Relaxed structures from a DFT study of these cases:
- a 2-atom Ir cluster on a free monolayer of MoS2, with one top S in 16 missing
- a single Ir adatom on a free monolayer of MoS2, with one top S in 16 missing
- a 3-atom Ir cluster on a free monolayer of MoS2, with one top S in 16 missing
- a 4-atom Ir cluster on a free monolayer of MoS2, with one top S in 16 missing
- a 5-atom Ir cluster on a free monolayer of MoS2, with one top S in 16 missing
- a 6-atom Ir cluster on a free monolayer of MoS2, with one top S in 16 missing

They can include metastable forms and reference structures, such as a clean host or a free molecule. Learned potentials proposed many of the starting structures, and made any amorphous part.

A slab (Ir6Mo16S31), relaxed in r2SCAN+rVV10 with the first atom held:
53
Lattice="12.6927 0 0 -6.3464 10.9922 0 0 0 21.7" pbc="T T F"
S 1.587 0.916 2.052
S 4.675 6.435 1.818
S 8.058 6.44 1.821
S 3.173 3.708 1.944
S 6.367 3.719 1.924
S 9.563 3.711 1.942
S 11.149 0.918 2.049
S 4.787 0.978 1.963
S 7.949 0.978 1.961
S 0.023 3.727 1.973
S -1.536 6.489 1.952
S 1.579 6.487 1.954
S 6.37 9.241 1.968
S -3.167 9.27 1.997
S 0.023 9.256 1.995
S 3.213 9.268 1.995
Mo 6.365 7.258 3.241
Mo 0.023 1.938 3.539
Mo 3.23 1.893 3.53
Mo 6.368 1.909 3.518
Mo 9.503 1.894 3.525
Mo -1.573 4.653 3.518
Mo 1.618 4.651 3.521
Mo 4.768 4.658 3.46
Mo 7.963 4.661 3.461
Mo -3.131 7.415 3.485
Mo 0.023 7.409 3.531
Mo 3.179 7.416 3.484
Mo -4.748 10.042 3.599
Mo 4.797 10.04 3.595
Mo -1.569 10.181 3.556
Mo 1.617 10.181 3.555
S 6.367 3.774 5.023
S 4.795 6.564 5.004
S 7.944 6.562 5.008
S 1.669 1.027 5.14
S 4.803 1.013 5.105
S 7.936 1.014 5.104
S 11.068 1.025 5.129
S 0.021 3.829 5.146
S 3.226 3.757 5.058
S 9.511 3.757 5.055
S -1.574 6.494 5.065
S 1.619 6.495 5.066
S 0.024 9.243 5.094
S -3.102 9.203 5.203
S 3.151 9.204 5.202
Ir 6.37 8.405 5.443
Ir 0.017 1.916 6.377
Ir -4.838 10.168 6.399
Ir 4.893 10.175 6.399
Ir 6.372 8.806 7.943
Ir 0.035 0.297 8.198

A slab (Ir6Mo16S31, net moment 4 μB), relaxed in r2SCAN+rVV10 with the first atom held:
53
Lattice="12.6927 0 0 -6.3464 10.9922 0 0 0 21.7" pbc="T T F"
S 1.587 0.916 2.052
S 4.771 0.919 2.012
S 7.952 0.893 2.028
S 6.339 3.635 2.012
S 9.56 3.619 2.024
S 7.941 6.391 2.04
S -3.162 9.145 2.04
S 0.049 9.13 2.024
S 11.137 0.862 2.081
S 0.016 3.638 2.063
S 3.179 3.648 2.05
S -1.548 6.378 2.059
S 1.607 6.393 2.062
S 4.75 6.394 2.052
S 3.225 9.143 2.081
S 6.365 9.137 2.195
Mo 0.014 1.822 3.637
Mo 3.198 1.817 3.604
Mo 6.356 1.814 3.584
Mo 9.518 1.797 3.598
Mo -1.574 4.546 3.613
Mo 4.775 4.548 3.603
Mo 7.951 4.508 3.553
Mo 1.598 4.561 3.618
Mo 6.323 7.24 3.627
Mo -3.126 7.289 3.591
Mo 0.026 7.316 3.613
Mo 3.179 7.303 3.637
Mo -4.706 10.123 3.627
Mo -1.525 10.079 3.553
Mo 1.606 10.077 3.598
Mo 4.756 10.066 3.665
S 4.789 0.894 5.141
S 6.37 3.632 5.141
S 9.517 3.62 5.146
S 7.981 6.312 5.077
S -3.073 9.15 5.077
S 0.027 9.167 5.146
S 7.934 0.903 5.156
S 11.105 0.943 5.23
S 1.592 0.957 5.201
S 3.196 3.639 5.161
S 0.012 3.662 5.179
S -1.553 6.38 5.211
S 1.584 6.385 5.179
S 4.717 6.369 5.201
S 3.139 9.129 5.23
Ir 6.238 7.798 6.228
Ir -5.232 9.916 6.228
Ir 5.011 9.918 6.33
Ir 8.174 6.629 7.239
Ir -3.251 8.825 7.238
Ir -2.074 6.682 7.31

A slab (Ir6Mo16S31, net moment 2 μB), relaxed in r2SCAN+rVV10 with the first atom held:
53
Lattice="12.6927 0 0 -6.3464 10.9922 0 0 0 21.7" pbc="T T F"
S 1.587 0.916 2.052
S 4.699 6.424 1.888
S 8.034 6.423 1.888
S 4.788 0.953 1.997
S 7.945 0.954 1.997
S 0.02 3.719 2.008
S 3.176 3.694 1.984
S 6.366 3.69 1.965
S 9.556 3.694 1.984
S -1.548 6.469 1.994
S 1.589 6.469 1.994
S -3.168 9.236 2.02
S 0.019 9.231 2.028
S 3.207 9.235 2.02
S 6.366 9.201 2.005
S 11.145 0.915 2.052
Mo 6.366 7.254 3.332
Mo 4.79 4.626 3.509
Mo 7.943 4.626 3.509
Mo -3.146 7.394 3.533
Mo 3.185 7.394 3.534
Mo 0.02 1.92 3.559
Mo 3.229 1.868 3.554
Mo 6.366 1.883 3.56
Mo 9.503 1.867 3.554
Mo -1.576 4.635 3.558
Mo 1.616 4.635 3.558
Mo 0.02 7.389 3.566
Mo -4.764 10.053 3.584
Mo 4.804 10.052 3.584
Mo -1.574 10.155 3.585
Mo 1.613 10.155 3.584
S 1.658 0.981 5.15
S 4.794 0.984 5.137
S 7.938 0.984 5.137
S 3.221 3.719 5.089
S 6.366 3.738 5.085
S 9.511 3.719 5.089
S -1.575 6.477 5.103
S 1.614 6.477 5.103
S 4.761 6.499 5.081
S 7.972 6.499 5.08
S 0.02 9.22 5.126
S 11.074 0.981 5.15
S 0.02 3.814 5.19
S -3.16 9.202 5.209
S 3.198 9.203 5.209
Ir 6.366 8.102 5.679
Ir 0.02 1.892 6.388
Ir -4.951 10.104 6.372
Ir 4.989 10.103 6.371
Ir 6.366 8.881 8.111
Ir 0.016 0.304 8.275

A slab (Ir6Mo16S31), relaxed in r2SCAN+rVV10 with the first atom held:
53
Lattice="12.6927 0 0 -6.3464 10.9922 0 0 0 21.7" pbc="T T F"
S 1.587 0.916 2.052
S 4.749 0.822 2.109
S 7.9 0.803 2.085
S 11.098 0.837 2.082
S 0.013 3.598 2.117
S 3.166 3.602 2.123
S 6.31 3.557 2.085
S 9.535 3.584 2.056
S -1.56 6.323 2.116
S 4.728 6.328 2.144
S 7.937 6.309 2.081
S -3.098 9.027 2.052
S 3.163 9.042 2.146
S 0.02 9.053 2.124
S 6.338 9.068 2.093
S 1.612 6.338 2.167
Mo -4.665 10.045 3.512
Mo 9.481 1.756 3.608
Mo 7.925 4.452 3.608
Mo 6.36 7.204 3.636
Mo 4.74 10.017 3.639
Mo 6.331 1.734 3.657
Mo -0.015 1.757 3.658
Mo 3.178 1.77 3.67
Mo -1.587 4.491 3.66
Mo 1.591 4.498 3.698
Mo 4.764 4.481 3.682
Mo -3.17 7.218 3.655
Mo 0.008 7.24 3.698
Mo -1.562 9.978 3.669
Mo 1.58 9.995 3.683
Mo 3.181 7.244 3.759
S 1.561 0.805 5.2
S 4.755 0.825 5.218
S 7.926 0.848 5.205
S 11.02 0.921 5.225
S -0.011 3.578 5.227
S 3.18 3.572 5.248
S 6.361 3.558 5.205
S 9.499 3.563 5.18
S 7.973 6.202 5.228
S -1.591 6.313 5.226
S -3.204 9.057 5.197
S -0.002 9.08 5.247
S 1.568 6.313 5.275
S 4.8 6.295 5.292
S 3.165 9.119 5.298
Ir 6.493 9.158 5.275
Ir 6.434 7.155 6.707
Ir 4.731 10.114 6.71
Ir -4.381 8.81 7.142
Ir -5.576 10.887 7.144
Ir 6.035 8.896 8.429

A slab (Ir6Mo16S31, net moment 3.9 μB), relaxed in PBEsol with the first atom held:
53
Lattice="12.6927 0 0 -6.3464 10.9922 0 0 0 21.7" pbc="T T F"
S 1.587 0.916 2.052
S 4.768 0.92 2.01
S 7.952 0.891 2.023
S 6.335 3.634 2.01
S 9.564 3.617 2.021
S 7.941 6.39 2.043
S -3.162 9.143 2.043
S 0.051 9.124 2.021
S 11.139 0.859 2.079
S 0.017 3.636 2.061
S 3.18 3.646 2.052
S -1.544 6.374 2.058
S 1.607 6.39 2.061
S 4.748 6.391 2.052
S 3.227 9.139 2.078
S 6.365 9.135 2.196
Mo 7.952 4.503 3.541
Mo -1.522 10.077 3.541
Mo 0.013 1.822 3.629
Mo 3.197 1.814 3.597
Mo 6.356 1.812 3.572
Mo 9.519 1.795 3.586
Mo -1.573 4.543 3.605
Mo 4.774 4.548 3.597
Mo 1.599 4.559 3.611
Mo 6.322 7.232 3.62
Mo -3.123 7.285 3.582
Mo 0.027 7.313 3.605
Mo 3.176 7.301 3.628
Mo -4.701 10.124 3.621
Mo 1.607 10.074 3.586
Mo 4.75 10.068 3.658
S 4.792 0.891 5.123
S 7.934 0.901 5.136
S 3.197 3.637 5.146
S 6.372 3.628 5.123
S 9.515 3.616 5.127
S 7.984 6.305 5.059
S -3.067 9.149 5.059
S 0.027 9.167 5.127
S 11.104 0.944 5.21
S 1.588 0.957 5.189
S 0.013 3.662 5.163
S -1.55 6.377 5.2
S 1.583 6.382 5.163
S 4.713 6.37 5.189
S 3.136 9.127 5.21
Ir 6.24 7.799 6.201
Ir -5.234 9.912 6.201
Ir 5.006 9.92 6.304
Ir 8.166 6.634 7.211
Ir -3.261 8.827 7.21
Ir -2.094 6.692 7.289

A slab (Ir6Mo16S31), relaxed in rev-vdW-DF2 with the first atom held:
53
Lattice="12.6927 0 0 -6.3464 10.9922 0 0 0 21.7" pbc="T T F"
S 1.587 0.916 2.052
S 4.767 0.933 2.012
S 7.941 0.913 2.017
S 9.554 3.636 2.01
S 0.019 3.652 2.046
S 6.337 3.652 2.012
S -1.55 6.392 2.043
S 1.608 6.404 2.046
S 7.93 6.412 2.042
S 0.043 9.147 2.01
S -3.173 9.165 2.041
S 11.132 0.873 2.068
S 3.185 3.658 2.051
S 4.762 6.414 2.052
S 3.225 9.161 2.068
S 6.357 9.155 2.178
Mo 0.008 1.837 3.633
Mo 3.194 1.823 3.616
Mo 6.353 1.83 3.596
Mo 9.514 1.812 3.595
Mo 7.95 4.523 3.56
Mo -1.576 4.557 3.606
Mo 1.598 4.575 3.619
Mo 4.779 4.568 3.615
Mo -3.126 7.303 3.593
Mo 0.027 7.332 3.606
Mo 3.174 7.321 3.634
Mo 6.324 7.276 3.645
Mo -4.725 10.124 3.644
Mo -1.527 10.092 3.56
Mo 1.602 10.093 3.594
Mo 4.752 10.082 3.67
S 7.986 6.335 5.093
S -3.079 9.155 5.093
S 4.785 0.904 5.165
S 7.934 0.916 5.17
S 1.566 0.973 5.226
S 11.101 0.971 5.239
S 9.518 3.632 5.157
S 0.009 3.677 5.188
S 3.193 3.654 5.179
S 6.37 3.65 5.165
S -1.546 6.39 5.214
S 1.581 6.4 5.188
S 4.702 6.403 5.226
S 3.124 9.14 5.239
S 0.028 9.179 5.156
Ir 6.228 7.802 6.28
Ir -5.228 9.943 6.28
Ir 4.99 9.944 6.359
Ir -2.031 6.67 7.344
Ir 8.206 6.659 7.267
Ir -3.249 8.802 7.267

A slab (Ir6Mo16S31, net moment 2 μB), relaxed in PBEsol with the first atom held:
53
Lattice="12.6927 0 0 -6.3464 10.9922 0 0 0 21.7" pbc="T T F"
S 1.587 0.916 2.052
S 4.704 6.41 1.895
S 8.033 6.411 1.895
S 4.789 0.94 2.001
S 7.947 0.94 2
S 0.021 3.711 2.006
S 3.181 3.682 1.985
S 6.368 3.675 1.967
S 9.555 3.682 1.985
S -1.55 6.461 1.993
S 1.593 6.46 1.993
S -3.165 9.228 2.018
S 0.022 9.221 2.031
S 3.209 9.227 2.018
S 6.369 9.195 2.015
S 11.148 0.914 2.05
Mo 6.368 7.245 3.338
Mo -1.577 4.626 3.547
Mo 1.62 4.626 3.547
Mo 4.793 4.61 3.506
Mo 7.943 4.61 3.506
Mo -3.15 7.383 3.526
Mo 3.193 7.383 3.526
Mo 0.021 1.912 3.554
Mo 3.229 1.857 3.551
Mo 6.368 1.869 3.554
Mo 9.507 1.857 3.551
Mo 0.022 7.377 3.557
Mo -4.758 10.06 3.573
Mo -1.573 10.141 3.58
Mo 1.616 10.141 3.58
Mo 4.802 10.059 3.572
S 1.664 0.969 5.145
S 4.798 0.971 5.124
S 7.939 0.971 5.123
S 11.072 0.969 5.144
S 3.221 3.708 5.074
S 6.368 3.721 5.074
S 9.516 3.708 5.074
S -1.576 6.467 5.085
S 1.619 6.467 5.085
S 4.77 6.482 5.056
S 7.966 6.482 5.056
S 0.022 9.206 5.111
S 0.021 3.81 5.16
S -3.17 9.191 5.185
S 3.214 9.19 5.185
Ir 6.368 8.009 5.752
Ir -4.972 10.077 6.343
Ir 5.014 10.076 6.343
Ir 0.021 1.895 6.367
Ir 6.368 8.889 8.108
Ir 0.019 0.319 8.218

A slab (Ir6Mo16S31), relaxed in rev-vdW-DF2 with the first atom held:
53
Lattice="12.6927 0 0 -6.3464 10.9922 0 0 0 21.7" pbc="T T F"
S 1.587 0.916 2.052
S 4.779 0.925 2.029
S 7.946 0.925 2.029
S 0.016 3.689 2.03
S 3.187 3.67 2.015
S 6.362 3.658 2.003
S 9.538 3.669 2.015
S -1.571 6.441 2.021
S 1.603 6.441 2.021
S 4.755 6.413 1.964
S 7.97 6.413 1.964
S -3.176 9.197 2.025
S 0.016 9.193 2.043
S 3.209 9.197 2.025
S 6.362 9.172 1.97
S 11.139 0.913 2.054
Mo 6.363 7.321 3.463
Mo 3.217 1.845 3.599
Mo 6.363 1.845 3.604
Mo 9.508 1.845 3.599
Mo 0.016 1.879 3.591
Mo -1.588 4.603 3.589
Mo 1.62 4.603 3.589
Mo 4.801 4.584 3.569
Mo 7.924 4.584 3.569
Mo -3.181 7.365 3.576
Mo 0.016 7.355 3.594
Mo 3.213 7.365 3.576
Mo -4.808 10.045 3.564
Mo 4.84 10.044 3.565
Mo -1.58 10.112 3.611
Mo 1.612 10.112 3.611
S 3.209 3.687 5.149
S 9.516 3.687 5.149
S -1.587 6.449 5.142
S 1.619 6.449 5.143
S 4.773 6.44 5.148
S 7.952 6.44 5.148
S 1.649 0.918 5.207
S 4.788 0.937 5.183
S 7.937 0.937 5.183
S 11.076 0.917 5.208
S 6.362 3.686 5.161
S 0.016 3.792 5.218
S -3.2 9.169 5.209
S 0.016 9.181 5.168
S 3.231 9.169 5.21
Ir 6.363 7.78 6.1
Ir -5.011 9.996 6.392
Ir 5.043 9.996 6.392
Ir 0.016 1.874 6.471
Ir 0.016 0.309 8.303
Ir 6.362 8.903 8.301
